Relaxed structures from a DFT study of Re on Mo's site beside a vacancy of Te in free-standing monolayer 2H-MoTe2

They can include metastable forms and reference structures, such as a clean host or a free molecule. Learned potentials proposed many of the starting structures, and made any amorphous part.

A slab (Mo35ReTe71, charge +2, net moment 1 μB), relaxed in r2SCAN+rVV10:
107
Lattice="21.2375 0 0 -10.6187 18.3922 0 0 0 20" pbc="T T F"
Te 3.553 2.029 8.08
Te 17.681 2.029 8.08
Te -1.767 5.144 8.089
Te 1.763 5.145 8.089
Te -8.848 17.368 8.095
Te 8.844 17.368 8.095
Te 7.097 2.033 8.157
Te 10.617 2.044 8.229
Te 14.136 2.033 8.157
Te 8.845 5.107 8.181
Te 12.389 5.107 8.181
Te -3.547 8.21 8.159
Te 3.544 8.211 8.16
Te 7.073 8.172 8.177
Te 10.617 8.173 8.216
Te 14.161 8.172 8.177
Te 8.849 11.232 8.177
Te 12.384 11.232 8.178
Te -5.313 11.25 8.225
Te -1.768 11.257 8.178
Te 1.764 11.256 8.178
Te 5.308 11.25 8.226
Te -7.071 14.291 8.165
Te -3.54 14.312 8.176
Te -0.002 14.317 8.22
Te 3.536 14.312 8.176
Te 7.067 14.291 8.165
Te -1.772 17.369 8.181
Te 1.768 17.368 8.181
Te 5.266 5.087 8.305
Te 15.968 5.087 8.305
Te -0.002 8.15 8.29
Te 10.616 14.336 8.295
Te -5.358 17.394 8.296
Te 5.354 17.393 8.297
Mo 7.131 0.049 9.997
Mo 14.101 0.049 9.997
Mo 3.351 0.087 9.999
Mo 17.882 0.087 9.999
Te -0.002 2.034 10.032
Mo 5.307 2.9 9.998
Mo 15.927 2.899 9.998
Mo 8.808 3.076 9.995
Mo 12.426 3.076 9.995
Mo 2.226 3.325 10.001
Mo 19.006 3.325 10.002
Mo -0.002 5.968 9.998
Mo 10.618 6.105 9.993
Mo -3.405 6.223 9.997
Mo 3.401 6.222 9.997
Mo 7.119 6.156 9.994
Mo 14.114 6.156 9.994
Mo -1.841 9.239 9.995
Mo 1.837 9.239 9.995
Mo 5.308 9.172 9.993
Mo 8.819 9.202 9.992
Mo 12.414 9.201 9.992
Mo 15.926 9.172 9.993
Mo -0.002 12.249 9.994
Mo 10.616 12.206 9.993
Mo -3.51 12.289 9.994
Mo 3.505 12.289 9.994
Mo 7.116 12.28 9.993
Mo 14.118 12.28 9.993
Mo -5.323 15.255 9.996
Mo -1.801 15.343 9.995
Mo 1.797 15.343 9.995
Mo 5.319 15.254 9.996
Mo -8.734 15.412 9.996
Mo 8.729 15.413 9.996
Re 10.616 17.876 10.001
Mo -0.002 18.357 9.996
Te 5.268 5.089 11.688
Te 15.965 5.089 11.688
Te -0.002 8.153 11.702
Te 10.616 14.332 11.695
Te -5.356 17.392 11.698
Te 5.352 17.391 11.698
Te 7.1 2.033 11.836
Te 10.617 2.044 11.761
Te 14.134 2.033 11.837
Te 8.846 5.109 11.807
Te 12.388 5.108 11.807
Te -3.549 8.213 11.831
Te 3.546 8.214 11.83
Te 7.074 8.174 11.809
Te 10.616 8.174 11.768
Te 14.159 8.174 11.809
Te 8.85 11.232 11.807
Te 12.384 11.231 11.807
Te -5.313 11.25 11.761
Te -1.768 11.258 11.81
Te 1.764 11.257 11.81
Te 5.309 11.25 11.76
Te -7.071 14.288 11.825
Te -3.54 14.31 11.813
Te -0.002 14.316 11.77
Te 3.535 14.311 11.814
Te 7.066 14.288 11.825
Te -1.772 17.368 11.811
Te 1.767 17.367 11.811
Te 3.558 2.028 11.919
Te 17.676 2.027 11.92
Te -1.769 5.151 11.91
Te 1.765 5.151 11.909
Te -8.845 17.362 11.903
Te 8.841 17.362 11.903

A slab (Mo35ReTe71, charge +2, net moment 1 μB), relaxed in r2SCAN+rVV10:
107
Lattice="21.2375 0 0 -10.6187 18.3922 0 0 0 20" pbc="T T F"
Te 14.069 1.937 8.12
Te 3.472 2.095 8.127
Te 1.807 5.201 8.112
Te -3.497 8.303 8.12
Te 8.798 17.304 8.098
Te -8.946 17.415 8.137
Te 17.663 1.84 8.179
Te 10.596 2.035 8.226
Te 7.059 2.056 8.18
Te 8.892 5.103 8.19
Te 12.481 5.069 8.205
Te -1.618 5.245 8.181
Te 10.673 8.139 8.221
Te 14.235 8.112 8.209
Te 3.579 8.217 8.188
Te 7.119 8.164 8.192
Te 0.035 8.284 8.195
Te 5.331 11.23 8.204
Te 8.876 11.209 8.194
Te 12.411 11.203 8.187
Te -5.318 11.266 8.227
Te -1.768 11.311 8.194
Te 1.782 11.273 8.195
Te -7.107 14.321 8.185
Te -3.578 14.344 8.187
Te -0.037 14.325 8.205
Te 3.518 14.281 8.196
Te 7.071 14.261 8.196
Te 1.708 17.33 8.192
Te 5.238 17.292 8.199
Te -1.824 17.383 8.19
Te 16.16 4.97 8.317
Te 5.321 5.106 8.262
Te 10.626 14.294 8.258
Te -5.421 17.431 8.28
Mo 3.305 0.118 10
Mo 7.062 0.054 10
Te -0.365 2.215 10.002
Mo 15.79 2.735 10
Mo 5.268 2.984 10
Mo 12.428 3.023 10
Mo 8.812 3.079 10
Mo 2.002 3.313 10
Mo 18.257 3.764 10
Mo 7.148 6.137 9.999
Mo 10.686 6.074 10
Mo 14.268 6.062 10
Mo 3.503 6.2 10
Mo 0.18 6.264 10
Mo -3.336 6.413 10
Mo -5.258 9.185 10
Mo 1.816 9.243 9.999
Mo 5.349 9.189 9.999
Mo 8.879 9.177 9.999
Mo 12.463 9.167 10
Mo -1.771 9.276 10
Mo 7.107 12.238 9.999
Mo 10.648 12.201 9.999
Mo -3.536 12.318 9.999
Mo 0.005 12.289 9.999
Mo 3.551 12.258 9.999
Mo 14.119 12.288 9.999
Mo -5.361 15.311 9.999
Mo 1.748 15.31 10
Mo 5.294 15.275 10
Mo -8.817 15.416 9.999
Mo -1.823 15.355 10
Mo 8.788 15.358 10
Re 10.501 18.023 10
Mo 7.087 18.152 10
Mo -0.042 18.359 10
Mo 3.468 18.35 10
Te 16.16 4.97 11.683
Te 5.321 5.106 11.737
Te 10.626 14.294 11.741
Te -5.42 17.431 11.72
Te 17.662 1.839 11.821
Te 10.596 2.035 11.773
Te 7.059 2.056 11.819
Te 8.892 5.103 11.81
Te 12.481 5.069 11.794
Te -1.619 5.246 11.819
Te 10.673 8.139 11.778
Te 14.234 8.112 11.791
Te 3.579 8.217 11.811
Te 7.119 8.164 11.807
Te 0.035 8.284 11.804
Te 5.331 11.23 11.795
Te 8.876 11.209 11.805
Te 12.411 11.203 11.812
Te -5.318 11.266 11.771
Te -1.768 11.311 11.805
Te 1.782 11.273 11.804
Te -7.107 14.321 11.814
Te -3.578 14.344 11.812
Te -0.037 14.325 11.794
Te 3.518 14.281 11.803
Te 7.071 14.261 11.803
Te 1.708 17.33 11.808
Te 5.238 17.292 11.8
Te -1.824 17.383 11.809
Te 14.069 1.937 11.88
Te 3.472 2.095 11.873
Te 1.807 5.201 11.888
Te -3.497 8.304 11.879
Te 8.797 17.303 11.902
Te -8.946 17.414 11.863

A slab (Mo35ReTe71, charge +2, net moment 1 μB), relaxed in r2SCAN+rVV10:
107
Lattice="21.2375 0 0 -10.6187 18.3922 0 0 0 20" pbc="T T F"
Te 0.002 2.027 8.048
Te 3.517 2.081 8.244
Te 17.722 2.081 8.249
Te 7.075 2.057 8.321
Te 10.619 2.05 8.342
Te 14.163 2.056 8.323
Te -1.784 5.05 8.276
Te 1.785 5.054 8.273
Te 5.316 5.111 8.313
Te 8.849 5.115 8.346
Te 12.389 5.116 8.347
Te 15.924 5.111 8.311
Te -3.542 8.16 8.328
Te 0.001 8.154 8.301
Te 3.543 8.161 8.328
Te 14.153 8.173 8.35
Te -5.318 11.235 8.347
Te -1.775 11.229 8.334
Te 1.775 11.23 8.335
Te 5.32 11.235 8.345
Te 8.85 11.239 8.348
Te 12.387 11.239 8.346
Te -7.095 14.309 8.314
Te -3.545 14.304 8.329
Te 0.001 14.301 8.334
Te 3.545 14.303 8.332
Te 7.094 14.31 8.315
Te 10.619 14.3 8.309
Te -8.899 17.391 8.255
Te -5.317 17.374 8.297
Te -1.774 17.377 8.327
Te 1.774 17.378 8.327
Te 5.318 17.372 8.293
Te 8.897 17.39 8.258
Te 7.084 8.175 8.35
Te 10.62 8.175 8.356
Re 0.001 0.181 9.949
Mo 3.476 0.043 10.032
Mo 17.755 0.041 10.034
Mo -1.617 2.927 9.986
Mo 1.623 2.932 9.981
Mo 7.054 0.014 10.11
Mo 10.618 0 10.129
Mo 14.188 0.009 10.11
Mo 5.266 3.066 10.098
Mo 8.839 3.069 10.136
Mo 12.399 3.07 10.136
Mo 15.969 3.07 10.099
Mo -0.001 6.06 10.052
Mo 3.533 6.09 10.103
Mo 7.066 6.123 10.14
Mo 14.176 6.121 10.14
Mo 17.705 6.09 10.103
Mo -1.759 9.164 10.118
Mo 1.761 9.166 10.118
Mo 5.304 9.182 10.14
Mo 15.932 9.179 10.14
Mo -0.001 12.247 10.128
Mo -7.092 12.284 10.136
Mo -3.544 12.262 10.132
Mo 3.548 12.258 10.132
Mo 7.089 12.285 10.137
Mo 10.62 12.276 10.136
Mo -5.337 15.336 10.108
Mo -1.775 15.335 10.124
Mo 1.775 15.337 10.124
Mo 5.337 15.341 10.109
Mo -8.875 15.378 10.088
Mo 8.877 15.374 10.089
Mo 10.618 6.128 10.151
Mo 8.852 9.199 10.152
Mo 12.388 9.201 10.152
Te 3.402 2.042 11.846
Te 17.833 2.042 11.847
Te -1.707 4.953 11.829
Te 1.706 4.954 11.827
Te -8.957 17.534 11.806
Te 8.956 17.533 11.805
Te 7.034 2.047 11.911
Te 10.619 2.042 11.928
Te 14.203 2.045 11.91
Te 5.28 5.085 11.923
Te 8.837 5.103 11.943
Te 12.4 5.104 11.942
Te 15.959 5.086 11.926
Te -3.516 8.129 11.916
Te 0.001 8.09 11.891
Te 3.517 8.129 11.917
Te 7.071 8.168 11.943
Te 14.167 8.167 11.943
Te -5.314 11.242 11.927
Te -1.771 11.215 11.919
Te 1.771 11.217 11.918
Te 5.316 11.241 11.93
Te 8.85 11.258 11.94
Te 12.387 11.259 11.942
Te -3.559 14.321 11.914
Te 0 14.305 11.917
Te 3.559 14.32 11.912
Te -7.114 14.358 11.912
Te 7.114 14.359 11.913
Te 10.62 14.353 11.91
Te -5.383 17.408 11.87
Te -1.793 17.381 11.916
Te 1.793 17.383 11.916
Te 5.383 17.407 11.875
Te 10.62 8.175 11.952

A slab (Mo35ReTe71, net moment 1 μB), relaxed in r2SCAN+rVV10:
107
Lattice="21.2375 0 0 -10.6187 18.3922 0 0 0 20" pbc="T T F"
Te 0.027 2.014 8.067
Te 3.553 2.063 8.227
Te 1.785 5.1 8.226
Te 8.844 17.362 8.202
Te 7.086 2.051 8.31
Te 10.624 2.05 8.328
Te 14.166 2.054 8.312
Te 17.723 2.072 8.252
Te -1.772 5.037 8.282
Te 5.32 5.119 8.296
Te 8.855 5.115 8.335
Te 12.393 5.114 8.34
Te 15.93 5.11 8.311
Te -3.54 8.154 8.325
Te -0.005 8.162 8.297
Te 3.544 8.17 8.314
Te 7.085 8.179 8.333
Te 10.623 8.177 8.344
Te 14.159 8.173 8.344
Te -5.316 11.235 8.339
Te -1.776 11.231 8.325
Te 1.768 11.233 8.32
Te 5.313 11.238 8.328
Te 8.851 11.239 8.33
Te 12.387 11.242 8.342
Te -7.09 14.312 8.309
Te -3.546 14.302 8.324
Te -0.005 14.301 8.32
Te 3.535 14.299 8.312
Te 7.083 14.303 8.307
Te 10.616 14.303 8.293
Te -8.894 17.401 8.269
Te -5.309 17.37 8.278
Te -1.771 17.373 8.318
Te 1.765 17.373 8.316
Te 5.295 17.368 8.276
Re 21.116 0.115 9.912
Mo 1.673 3.025 9.938
Mo 3.527 0.04 10.034
Mo 17.734 0.012 10.02
Mo -1.61 2.905 9.989
Mo 0.009 6.074 10.047
Mo 7.058 0.002 10.097
Mo 10.617 0.004 10.115
Mo 14.174 0.005 10.095
Mo 5.288 3.078 10.076
Mo 8.847 3.065 10.12
Mo 12.402 3.063 10.123
Mo 15.966 3.065 10.09
Mo 3.524 6.097 10.079
Mo 7.072 6.131 10.119
Mo 10.622 6.133 10.136
Mo 14.174 6.122 10.13
Mo 17.715 6.083 10.097
Mo -5.302 9.184 10.131
Mo -1.765 9.173 10.109
Mo 1.764 9.175 10.102
Mo 5.306 9.191 10.12
Mo 8.851 9.202 10.134
Mo 12.39 9.198 10.139
Mo -7.086 12.283 10.125
Mo -3.544 12.259 10.122
Mo -0.002 12.255 10.114
Mo 3.54 12.26 10.114
Mo 7.087 12.273 10.118
Mo 10.609 12.283 10.12
Mo -5.33 15.347 10.099
Mo -1.774 15.33 10.113
Mo 1.771 15.326 10.109
Mo 5.315 15.338 10.09
Mo 8.865 15.383 10.069
Mo 12.358 15.359 10.074
Te -8.987 17.547 11.743
Te 17.829 2.023 11.836
Te 3.419 2.068 11.813
Te -1.691 4.943 11.82
Te 1.713 4.983 11.833
Te 8.909 17.514 11.818
Te 7.04 2.047 11.889
Te 10.621 2.043 11.913
Te 14.202 2.04 11.896
Te 5.281 5.095 11.893
Te 8.839 5.105 11.919
Te 12.4 5.102 11.924
Te 15.963 5.083 11.91
Te -3.515 8.126 11.904
Te 0.001 8.104 11.875
Te 3.521 8.132 11.891
Te 7.07 8.172 11.92
Te 10.619 8.177 11.933
Te 14.169 8.168 11.928
Te -5.313 11.243 11.917
Te -1.769 11.221 11.906
Te 1.768 11.22 11.901
Te 5.31 11.244 11.909
Te 8.848 11.257 11.922
Te 12.383 11.261 11.919
Te -3.559 14.319 11.9
Te -0.001 14.305 11.905
Te 3.552 14.315 11.896
Te -7.114 14.362 11.895
Te 7.105 14.354 11.881
Te 10.611 14.359 11.89
Te -5.364 17.404 11.874
Te -1.788 17.38 11.9
Te 1.784 17.376 11.897
Te 5.358 17.398 11.859

A slab (Mo35ReTe71, net moment 1 μB), relaxed in r2SCAN+rVV10:
107
Lattice="21.2375 0 0 -10.6187 18.3922 0 0 0 20" pbc="T T F"
Te 3.554 2.03 8.09
Te 17.681 2.03 8.09
Te -1.762 5.143 8.096
Te 1.759 5.143 8.096
Te -8.848 17.357 8.111
Te 8.845 17.358 8.11
Te 7.1 2.033 8.162
Te 10.617 2.041 8.246
Te 14.135 2.033 8.161
Te 8.843 5.107 8.184
Te 12.392 5.107 8.184
Te -3.543 8.207 8.162
Te 3.54 8.207 8.162
Te 7.074 8.169 8.184
Te 10.617 8.171 8.244
Te 14.16 8.169 8.184
Te -5.309 11.244 8.249
Te 5.306 11.244 8.249
Te 8.849 11.238 8.185
Te 12.386 11.238 8.185
Te -1.768 11.253 8.179
Te 1.765 11.253 8.18
Te -7.064 14.29 8.164
Te -3.537 14.312 8.18
Te -0.001 14.311 8.241
Te 3.534 14.312 8.18
Te 7.061 14.29 8.163
Te -1.772 17.367 8.181
Te 1.769 17.367 8.181
Te 5.265 5.087 8.311
Te 15.97 5.087 8.311
Te -0.001 8.153 8.299
Te 10.617 14.333 8.299
Te -5.354 17.391 8.304
Te 5.351 17.391 8.304
Mo 7.14 0.046 9.999
Mo 14.094 0.046 9.999
Mo 3.363 0.086 10
Mo 17.872 0.086 9.999
Te -0.001 1.993 10.004
Mo 5.315 2.9 10
Mo 15.92 2.9 9.999
Mo 8.803 3.084 9.999
Mo 12.432 3.083 9.999
Mo 2.204 3.317 10.001
Mo 19.03 3.317 10.001
Mo -0.001 5.972 9.999
Mo 10.617 6.08 9.999
Mo -3.404 6.227 9.999
Mo 3.402 6.227 10
Mo 7.123 6.155 9.999
Mo 14.112 6.155 9.999
Mo -1.845 9.245 9.999
Mo 1.842 9.245 9.999
Mo 5.304 9.15 9.999
Mo 8.806 9.216 9.999
Mo 12.429 9.216 9.999
Mo 15.93 9.15 9.999
Mo -0.001 12.227 9.999
Mo 10.617 12.201 10
Mo -3.494 12.296 9.999
Mo 3.491 12.296 9.999
Mo 7.121 12.29 10
Mo 14.114 12.29 9.999
Mo -5.319 15.246 9.999
Mo 5.316 15.246 9.999
Mo -8.717 15.393 10
Mo -1.81 15.352 9.999
Mo 1.807 15.352 9.999
Mo 8.714 15.393 10
Re 10.617 17.856 10.002
Mo -0.001 18.339 9.998
Te 5.265 5.087 11.688
Te 15.969 5.087 11.688
Te -0.001 8.154 11.699
Te -5.309 11.244 11.75
Te 5.306 11.244 11.75
Te 10.617 14.332 11.701
Te -5.353 17.391 11.695
Te 5.35 17.391 11.695
Te 7.1 2.033 11.837
Te 10.617 2.041 11.751
Te 14.134 2.033 11.836
Te 8.843 5.107 11.814
Te 12.392 5.107 11.813
Te -3.543 8.207 11.836
Te 3.54 8.207 11.836
Te 7.074 8.169 11.814
Te 10.617 8.17 11.754
Te 14.161 8.169 11.814
Te 8.848 11.237 11.815
Te 12.386 11.237 11.815
Te -1.767 11.254 11.818
Te 1.765 11.254 11.818
Te -7.063 14.29 11.836
Te -3.536 14.312 11.818
Te -0.001 14.311 11.756
Te 3.534 14.312 11.818
Te 7.06 14.29 11.836
Te -1.772 17.367 11.816
Te 1.769 17.367 11.816
Te 3.555 2.03 11.91
Te 17.68 2.03 11.91
Te -1.762 5.144 11.903
Te 1.759 5.144 11.903
Te -8.847 17.357 11.89
Te 8.844 17.358 11.891

A slab (Mo35ReTe71, net moment 3 μB), relaxed in r2SCAN+rVV10:
107
Lattice="21.2375 0 0 -10.6187 18.3922 0 0 0 20" pbc="T T F"
Te -8.768 17.326 8.043
Te 3.548 2.007 8.098
Te 17.621 2.031 8.099
Te -1.786 5.133 8.1
Te 1.753 5.125 8.105
Te 7.095 2.029 8.164
Te 10.598 2.044 8.241
Te 14.111 2.047 8.182
Te 8.834 5.113 8.189
Te 12.375 5.117 8.191
Te -3.545 8.204 8.169
Te 3.543 8.198 8.171
Te 7.074 8.177 8.19
Te 10.611 8.183 8.244
Te 14.153 8.179 8.191
Te -5.296 11.235 8.249
Te -1.755 11.239 8.185
Te 1.772 11.243 8.186
Te 5.317 11.249 8.244
Te 12.389 11.244 8.189
Te 8.853 11.258 8.194
Te -7.028 14.264 8.16
Te -3.514 14.293 8.179
Te 0.005 14.3 8.237
Te 3.541 14.308 8.196
Te 7.087 14.324 8.179
Te -1.767 17.357 8.18
Te 1.752 17.368 8.189
Te 5.275 17.375 8.24
Te 8.828 17.453 8.197
Te 5.263 5.079 8.313
Te 15.947 5.115 8.299
Te -0.002 8.134 8.304
Te 10.654 14.358 8.309
Te -5.324 17.368 8.307
Mo 3.375 0.045 9.999
Mo 7.155 0.039 10
Mo 14.091 0.026 10.002
Mo 17.646 0.102 10.002
Te -0.028 1.947 10.017
Mo 5.306 2.891 10
Mo 15.891 2.963 10.004
Mo 8.793 3.084 10.001
Mo 12.391 3.09 10.002
Mo 2.18 3.281 10.002
Mo 19.01 3.314 10.007
Mo -0.011 5.952 10.004
Mo 10.604 6.097 10.003
Mo -3.428 6.225 10.005
Mo 3.4 6.209 10.003
Mo 7.114 6.158 10.002
Mo 14.102 6.166 10.004
Mo -1.839 9.231 10.005
Mo 1.839 9.231 10.003
Mo 5.306 9.159 10.003
Mo 8.808 9.226 10.003
Mo 12.419 9.223 10.004
Mo 15.932 9.152 10.005
Mo 0.007 12.222 10.003
Mo 10.631 12.22 10.004
Mo -3.481 12.283 10.003
Mo 3.506 12.282 10.002
Mo 7.116 12.304 10.003
Mo 14.133 12.277 10.004
Mo -5.291 15.22 10.002
Mo -1.796 15.34 10.002
Mo 1.795 15.345 10.001
Mo 5.317 15.292 10.002
Mo -8.648 15.401 10.002
Mo 8.761 15.415 10.002
Re 10.791 17.771 10
Mo -0.015 18.348 10.001
Te 5.264 5.078 11.69
Te 15.946 5.115 11.711
Te -0.001 8.133 11.704
Te 10.654 14.359 11.697
Te -5.325 17.369 11.693
Te 7.094 2.028 11.837
Te 10.597 2.043 11.762
Te 14.109 2.045 11.823
Te 8.833 5.112 11.815
Te 12.374 5.116 11.815
Te -3.545 8.205 11.841
Te 3.543 8.198 11.835
Te 7.074 8.176 11.815
Te 10.61 8.182 11.763
Te 14.152 8.179 11.818
Te -5.295 11.236 11.759
Te -1.754 11.24 11.822
Te 1.773 11.244 11.82
Te 5.316 11.249 11.761
Te 12.389 11.245 11.819
Te 8.852 11.257 11.812
Te -7.027 14.266 11.845
Te -3.514 14.295 11.825
Te 0.005 14.301 11.767
Te 3.541 14.309 11.807
Te 7.086 14.324 11.825
Te -1.768 17.358 11.822
Te 1.752 17.367 11.814
Te 5.275 17.375 11.763
Te 8.829 17.454 11.804
Te 3.552 2.005 11.902
Te 17.617 2.028 11.909
Te -1.786 5.135 11.911
Te 1.755 5.124 11.9
Te -8.767 17.33 11.957

A slab (Mo35ReTe71, charge +1), relaxed in r2SCAN+rVV10:
107
Lattice="21.2375 0 0 -10.6187 18.3922 0 0 0 20" pbc="T T F"
Te -0.001 2.033 8.056
Te 3.519 2.083 8.247
Te 17.717 2.082 8.247
Te 7.074 2.057 8.318
Te 10.618 2.053 8.334
Te 14.162 2.057 8.318
Te -1.784 5.053 8.269
Te 1.784 5.053 8.269
Te 5.316 5.114 8.311
Te 8.851 5.115 8.343
Te 12.386 5.115 8.343
Te 15.921 5.114 8.311
Te -3.545 8.159 8.324
Te 0 8.154 8.303
Te 3.545 8.16 8.324
Te 7.084 8.175 8.345
Te 10.618 8.177 8.348
Te 14.153 8.175 8.345
Te -5.319 11.237 8.34
Te -1.774 11.229 8.329
Te 1.773 11.229 8.329
Te 5.318 11.237 8.34
Te 8.852 11.239 8.343
Te 12.384 11.239 8.343
Te -7.094 14.311 8.317
Te -3.546 14.304 8.325
Te 0 14.303 8.326
Te 3.546 14.304 8.325
Te 7.093 14.31 8.317
Te 10.618 14.303 8.305
Te -8.9 17.393 8.26
Te -5.318 17.377 8.291
Te -1.773 17.378 8.325
Te 1.773 17.378 8.325
Te 5.317 17.377 8.291
Te 8.899 17.393 8.259
Mo 3.48 0.041 10.032
Mo 17.757 0.041 10.032
Re -0.001 0.185 9.953
Mo -1.627 2.938 9.982
Mo 1.626 2.938 9.982
Mo 0 6.054 10.048
Mo 7.051 0.013 10.105
Mo 10.618 0.009 10.121
Mo 14.185 0.013 10.105
Mo 5.271 3.071 10.095
Mo 8.839 3.067 10.129
Mo 12.398 3.067 10.129
Mo 15.966 3.071 10.095
Mo 3.527 6.088 10.098
Mo 7.069 6.125 10.133
Mo 10.618 6.135 10.144
Mo 14.168 6.125 10.133
Mo 17.71 6.088 10.098
Mo -1.767 9.165 10.112
Mo 1.766 9.166 10.112
Mo 5.305 9.185 10.133
Mo 8.851 9.199 10.145
Mo 12.386 9.199 10.145
Mo 15.932 9.185 10.133
Mo -3.546 12.26 10.124
Mo 0 12.254 10.12
Mo 3.545 12.26 10.124
Mo 7.091 12.28 10.131
Mo 10.618 12.282 10.131
Mo 14.145 12.28 10.131
Mo -5.333 15.346 10.104
Mo -1.777 15.332 10.117
Mo 1.776 15.332 10.117
Mo 5.333 15.346 10.103
Mo -8.88 15.377 10.087
Mo 8.879 15.377 10.087
Te 3.409 2.046 11.842
Te 17.827 2.045 11.842
Te -1.707 4.957 11.828
Te 1.706 4.957 11.828
Te -8.955 17.533 11.804
Te 8.954 17.533 11.805
Te 7.036 2.047 11.904
Te 10.618 2.045 11.922
Te 14.2 2.047 11.904
Te 5.282 5.091 11.914
Te 8.84 5.104 11.932
Te 12.397 5.104 11.932
Te 15.954 5.091 11.914
Te -3.52 8.13 11.908
Te 0 8.092 11.879
Te 3.519 8.13 11.908
Te 7.071 8.169 11.933
Te 10.618 8.177 11.944
Te 14.166 8.169 11.933
Te -5.314 11.243 11.921
Te -1.769 11.218 11.908
Te 1.768 11.218 11.908
Te 5.313 11.243 11.921
Te 8.851 11.256 11.932
Te 12.386 11.256 11.932
Te -3.559 14.319 11.905
Te 0 14.306 11.909
Te 3.558 14.319 11.905
Te -7.111 14.357 11.902
Te 7.11 14.357 11.902
Te 10.618 14.353 11.908
Te -5.379 17.41 11.87
Te -1.79 17.381 11.904
Te 1.789 17.381 11.904
Te 5.378 17.409 11.869

A slab (Mo35ReTe71, charge +1, net moment 2 μB), relaxed in r2SCAN+rVV10:
107
Lattice="21.2375 0 0 -10.6187 18.3922 0 0 0 20" pbc="T T F"
Te 3.561 2.027 8.081
Te 17.674 2.027 8.081
Te -1.769 5.149 8.091
Te 1.766 5.149 8.091
Te -8.843 17.364 8.097
Te 8.84 17.364 8.096
Te 7.102 2.033 8.162
Te 14.132 2.033 8.162
Te 8.845 5.107 8.185
Te 12.389 5.107 8.185
Te -3.548 8.208 8.165
Te 3.545 8.208 8.166
Te 7.077 8.17 8.186
Te 14.157 8.17 8.185
Te 8.849 11.233 8.185
Te 12.385 11.233 8.185
Te -1.769 11.252 8.183
Te 1.765 11.252 8.183
Te -7.07 14.29 8.169
Te -3.539 14.31 8.181
Te -0.002 14.31 8.249
Te 3.535 14.31 8.181
Te 7.067 14.29 8.169
Te -1.772 17.367 8.182
Te 1.768 17.367 8.182
Te 10.617 2.042 8.253
Te 5.271 5.087 8.321
Te 15.963 5.088 8.321
Te -0.002 8.15 8.31
Te 10.617 8.169 8.253
Te -5.313 11.244 8.258
Te 5.309 11.244 8.258
Te 10.617 14.329 8.316
Te -5.353 17.39 8.31
Te 5.349 17.39 8.31
Mo 7.142 0.05 10.002
Mo 14.092 0.049 10.002
Mo 3.349 0.088 10.001
Mo 17.884 0.089 10.001
Te -0.002 2.034 9.953
Mo 5.31 2.891 10.002
Mo 15.924 2.891 10.002
Mo 8.798 3.087 10.003
Mo 12.435 3.087 10.003
Mo 2.226 3.321 9.998
Mo 19.009 3.321 9.998
Mo -0.002 5.954 10.002
Mo 10.617 6.075 10.005
Mo -3.402 6.224 10.003
Mo 3.398 6.224 10.003
Mo 7.131 6.159 10.004
Mo 14.103 6.159 10.004
Mo 5.309 9.145 10.005
Mo 15.925 9.144 10.005
Mo -1.852 9.243 10.005
Mo 1.848 9.243 10.005
Mo 8.803 9.217 10.006
Mo 12.43 9.217 10.006
Mo -0.002 12.221 10.005
Mo 10.617 12.189 10.005
Mo -3.494 12.298 10.005
Mo 3.49 12.298 10.005
Mo 7.132 12.293 10.005
Mo 14.102 12.293 10.005
Mo -5.324 15.243 10.003
Mo 5.32 15.243 10.003
Mo -8.725 15.417 10.003
Mo -1.816 15.354 10.003
Mo 1.812 15.354 10.003
Mo 8.721 15.418 10.003
Re 10.617 17.873 9.998
Mo -0.002 18.337 10.003
Te 5.27 5.086 11.685
Te 15.964 5.086 11.684
Te -0.002 8.147 11.698
Te 10.617 14.332 11.691
Te -5.354 17.391 11.694
Te 5.35 17.391 11.694
Te 7.101 2.033 11.842
Te 10.617 2.042 11.753
Te 14.133 2.033 11.842
Te 8.844 5.106 11.824
Te 12.39 5.106 11.824
Te -3.547 8.206 11.843
Te 3.544 8.206 11.843
Te 7.077 8.169 11.825
Te 10.617 8.168 11.759
Te 14.157 8.169 11.825
Te -5.313 11.244 11.752
Te 5.309 11.244 11.752
Te 8.849 11.234 11.826
Te 12.385 11.234 11.826
Te -1.769 11.252 11.826
Te 1.765 11.252 11.826
Te -7.071 14.293 11.838
Te -3.539 14.312 11.826
Te -0.002 14.311 11.759
Te 3.536 14.312 11.826
Te 7.067 14.293 11.838
Te -1.772 17.368 11.823
Te 1.769 17.368 11.823
Te 3.554 2.029 11.919
Te 17.68 2.028 11.919
Te -1.768 5.143 11.91
Te 1.765 5.143 11.91
Te -8.847 17.369 11.904
Te 8.843 17.37 11.904
